Relaxed crystal structures

FeTh2S5 (C2/c), relaxed in r2SCAN+rVV10:
{"group": "C2/c", "cell": {"a": 14.976, "b": 6.391, "c": 7.186, "beta": 97.07}, "sites": [["Fe", "4c", 0.25, 0.25, 0], ["Th", "8f", 0.1067, 0.2207, 0.5777], ["S", "4e", 0, 0.0769, 0.25], ["S", "8f", 0.0912, 0.3714, 0.9338], ["S", "8f", 0.2213, 0.0749, 0.3095]]}

Fe5AsS4 (P4/n), relaxed in r2SCAN+rVV10:
{"group": "P4/n", "origin": 1, "cell": {"a": 8.392, "c": 5.285}, "sites": [["Fe", "2a", 0, 0, 0], ["Fe", "8g", 0.2976, 0.1057, 0.0072], ["As", "2c", 0, 0.5, 0.2711], ["S", "8g", 0.2008, 0.9074, 0.2516]]}

BeFe4S5 (P4/n), relaxed in r2SCAN+rVV10:
{"group": "P4/n", "origin": 1, "cell": {"a": 8.352, "c": 5.196}, "sites": [["Be", "2a", 0, 0, 0], ["Fe", "8g", 0.313, 0.0996, -0.0097], ["S", "2c", 0, 0.5, 0.3065], ["S", "8g", 0.1876, 0.9058, 0.2399]]}

Cu2Fe2S3 (Cmcm), relaxed in r2SCAN+rVV10:
{"group": "Cmcm", "cell": {"a": 5.399, "b": 19.009, "c": 5.249}, "sites": [["Cu", "8d", 0.25, 0.25, 0], ["Fe", "8e", 0.25, 0, 0], ["S", "4c", 0, 0.0675, 0.25], ["S", "4c", 0, 0.4322, 0.25], ["S", "4c", 0, 0.8072, 0.25]]}
